Relaxed structures: PtSe2Br6

In PtSe2Br6, every Br atom was replaced by Cl or I. Each began in the structure of PtSe2Br6, and the atoms and the lattice relaxed within its symmetry.

PtSe2Br6 (P-1), relaxed in optB86b-vdW (VASP):
{"group": "P-1", "cell": {"a": 4.645, "b": 6.965, "c": 8.965, "alpha": 105.97, "beta": 97.14, "gamma": 95.38}, "sites": [["Br", "2i", 0.0804, 0.5262, 0.2155], ["Br", "2i", 0.2572, 0.1928, 0.4538], ["Br", "2i", 0.3191, 0.1389, 0.8449], ["Pt", "1a", 0, 0, 0], ["Se", "2i", 0.3369, 0.2391, 0.2094]]}

PtSe2Br6 (P-1), relaxed in vdW-DF3-opt2 (Quantum ESPRESSO):
{"group": "P-1", "cell": {"a": 4.675, "b": 6.937, "c": 8.912, "alpha": 105.64, "beta": 97.1, "gamma": 95.64}, "sites": [["Br", "2i", 0.0785, 0.5262, 0.2163], ["Br", "2i", 0.2592, 0.1911, 0.4554], ["Br", "2i", 0.3197, 0.1375, 0.8433], ["Pt", "1a", 0, 0, 0], ["Se", "2i", 0.3347, 0.2397, 0.2094]]}

PtSe2Br6 (P-1), relaxed in HSE06+D3(BJ) (our DFT code):
{"group": "P-1", "cell": {"a": 4.663, "b": 6.94, "c": 8.775, "alpha": 105.22, "beta": 96.76, "gamma": 95.65}, "sites": [["Br", "2i", 0.0845, 0.519, 0.218], ["Br", "2i", 0.2624, 0.191, 0.4528], ["Br", "2i", 0.3127, 0.138, 0.8406], ["Pt", "1a", 0, 0, 0], ["Se", "2i", 0.3309, 0.2396, 0.2079]]}

PtSe2Br6 (P-1), relaxed in rev-vdW-DF2 (CP2K):
{"group": "P-1", "cell": {"a": 4.715, "b": 6.979, "c": 9.045, "alpha": 105.87, "beta": 97.31, "gamma": 95.96}, "sites": [["Br", "2i", 0.0789, 0.5293, 0.2167], ["Br", "2i", 0.2585, 0.1901, 0.4537], ["Br", "2i", 0.3218, 0.1379, 0.8465], ["Pt", "1a", 0, 0, 0], ["Se", "2i", 0.3343, 0.2423, 0.2105]]}

PtSe2Cl6 (P-1), relaxed in vdW-DF3-opt2 (Quantum ESPRESSO):
{"group": "P-1", "cell": {"a": 4.866, "b": 6.145, "c": 8.275, "alpha": 103.8, "beta": 95.46, "gamma": 98.27}, "sites": [["Cl", "2i", 0.0939, 0.5561, 0.233], ["Cl", "2i", 0.28, 0.1968, 0.4519], ["Cl", "2i", 0.3191, 0.0845, 0.8242], ["Pt", "1a", 0, 0, 0], ["Se", "2i", 0.3378, 0.2708, 0.2099]]}

PtSe2Cl6 (P-1), relaxed in HSE06+D3(BJ) (our DFT code):
{"group": "P-1", "cell": {"a": 4.805, "b": 6.227, "c": 8.3, "alpha": 104.01, "beta": 95.32, "gamma": 97.76}, "sites": [["Cl", "2i", 0.0974, 0.5437, 0.2339], ["Cl", "2i", 0.2777, 0.1951, 0.4454], ["Cl", "2i", 0.3167, 0.0945, 0.8282], ["Pt", "1a", 0, 0, 0], ["Se", "2i", 0.3339, 0.2657, 0.209]]}

PtSe2I6 (P-1), relaxed in optB86b-vdW (VASP):
{"group": "P-1", "cell": {"a": 4.527, "b": 7.612, "c": 10.082, "alpha": 70.1, "beta": 77.03, "gamma": 85.41}, "sites": [["I", "2i", 0.0332, 0.6431, 0.7927], ["I", "2i", 0.1613, 0.1999, 0.5458], ["I", "2i", 0.351, 0.7254, 0.1172], ["Pt", "1a", 0, 0, 0], ["Se", "2i", 0.3042, 0.9626, 0.777]]}

PtSe2I6 (P-1), relaxed in vdW-DF3-opt2 (Quantum ESPRESSO):
{"group": "P-1", "cell": {"a": 4.544, "b": 7.605, "c": 10.071, "alpha": 70.35, "beta": 77.19, "gamma": 85.33}, "sites": [["I", "2i", 0.033, 0.6431, 0.7923], ["I", "2i", 0.1615, 0.1986, 0.5466], ["I", "2i", 0.3506, 0.726, 0.1172], ["Pt", "1a", 0, 0, 0], ["Se", "2i", 0.3023, 0.9615, 0.778]]}

PtSe2I6 (P-1), relaxed in HSE06+D3(BJ) (our DFT code):
{"group": "P-1", "cell": {"a": 4.511, "b": 7.463, "c": 10.005, "alpha": 108.85, "beta": 102.55, "gamma": 94.59}, "sites": [["I", "2i", 0.1625, 0.6532, 0.2041], ["I", "2i", 0.2712, 0.2044, 0.4504], ["I", "2i", 0.4587, 0.2822, 0.1215], ["Pt", "1a", 0, 0, 0], ["Se", "2i", 0.0893, 0.0367, 0.7797]]}

PtSe2I6 (P-1), relaxed in rev-vdW-DF2 (CP2K):
{"group": "P-1", "cell": {"a": 4.581, "b": 7.722, "c": 10.19, "alpha": 107.4, "beta": 102.86, "gamma": 94.87}, "sites": [["I", "2i", 0.1778, 0.6421, 0.2081], ["I", "2i", 0.2973, 0.1983, 0.4527], ["I", "2i", 0.4736, 0.2714, 0.1153], ["Pt", "1a", 0, 0, 0], ["Se", "2i", 0.0761, 0.0391, 0.7779]]}

PtSe2I6 (P-1), held on the lattice of PtSe2Br6, relaxed in rVV10 (our DFT code):
{"group": "P-1", "cell": {"a": 4.674, "b": 7.045, "c": 8.896, "alpha": 104.83, "beta": 97.61, "gamma": 95.99}, "sites": [["I", "2i", 0.044, 0.5344, 0.2128], ["I", "2i", 0.268, 0.2027, 0.4751], ["I", "2i", 0.3517, 0.1467, 0.8368], ["Pt", "1a", 0, 0, 0], ["Se", "2i", 0.3567, 0.2439, 0.2046]]}

PtSe2I6 (P-1), held on the lattice of PtSe2Br6, relaxed in vdW-DF3-opt2 (Quantum ESPRESSO):
{"group": "P-1", "cell": {"a": 4.646, "b": 6.974, "c": 8.909, "alpha": 105.59, "beta": 97.09, "gamma": 95.42}, "sites": [["I", "2i", 0.0505, 0.5327, 0.211], ["I", "2i", 0.2617, 0.2041, 0.4731], ["I", "2i", 0.3439, 0.1489, 0.8382], ["Pt", "1a", 0, 0, 0], ["Se", "2i", 0.3587, 0.2363, 0.2033]]}

PtSe2I6 (P-1), held on the lattice of PtSe2Br6, relaxed in HSE06+D3(BJ) (our DFT code):
{"group": "P-1", "cell": {"a": 4.678, "b": 6.929, "c": 8.771, "alpha": 105.18, "beta": 96.76, "gamma": 95.73}, "sites": [["I", "2i", 0.049, 0.5287, 0.2125], ["I", "2i", 0.271, 0.1984, 0.4713], ["I", "2i", 0.3388, 0.1466, 0.8353], ["Pt", "1a", 0, 0, 0], ["Se", "2i", 0.3462, 0.239, 0.2032]]}
